Relaxed structures: Fm-3m YB12(110) on Fd-3m C(100)

1 cell of YB12(110) on 6 of C(100), with [1-10] along [011]; the film is strained by +0.8% and −4.9% in the plane and −0.1% along its normal. The learned potential PET-MAD placed the film on the substrate, for up to three pairs of terminations. DFT then relaxed up to 6 Å on each side of the interface, with the rest of the substrate held and the rest of the film rigid, and the same atoms of each slab alone.

The strained slab of Fm-3m YB12(110) alone (48 B and 4 Y atoms), relaxed in r2SCAN+rVV10:
52
Lattice="5.0329 0 0 0 7.5494 0 0 0 23.04" pbc="T T F"
B 3.509 4.164 6.709
B 3.51 5.902 6.709
B 2.034 3.569 6.913
B 2.036 6.499 6.91
B 4.778 1.259 7.05
B 0.97 0.065 7.45
B 0.968 2.453 7.452
B 4.229 2.759 7.49
B 4.23 7.306 7.493
B 2.413 5.034 7.762
B 3.467 1.258 8.19
B 1.823 1.258 8.367
Y 0.04 5.033 8.489
B 0.965 0.061 9.344
B 0.968 2.454 9.347
B 4.267 2.561 9.321
B 4.265 7.506 9.323
B 2.475 5.033 9.471
B 5.029 1.258 10.226
B 3.449 3.739 10.245
B 3.446 6.328 10.248
B 1.735 3.666 10.265
B 1.732 6.399 10.263
B 0.93 5.033 11.037
Y 2.578 1.258 11.098
B 4.284 5.033 11.077
B 0.06 1.258 12.024
B 1.721 3.76 12.024
B 3.441 3.754 12.033
B 1.722 6.307 12.022
B 3.444 6.312 12.036
B 0.916 2.565 12.87
B 4.227 2.553 12.905
B 2.592 5.034 12.922
B 0.918 7.503 12.869
B 4.232 7.51 12.91
B 1.704 1.258 13.731
B 3.364 1.258 13.708
Y 0.073 5.031 13.7
B 0.897 2.548 14.645
B 0.896 7.519 14.643
B 4.184 0.071 14.704
B 4.184 2.446 14.701
B 2.625 5.032 14.712
B 0.137 1.26 15.476
B 3.375 3.649 15.59
B 1.703 3.703 15.58
B 1.703 6.361 15.573
B 3.372 6.415 15.588
B 0.874 5.032 16.143
B 4.154 5.034 16.084
Y 2.533 1.256 16.28
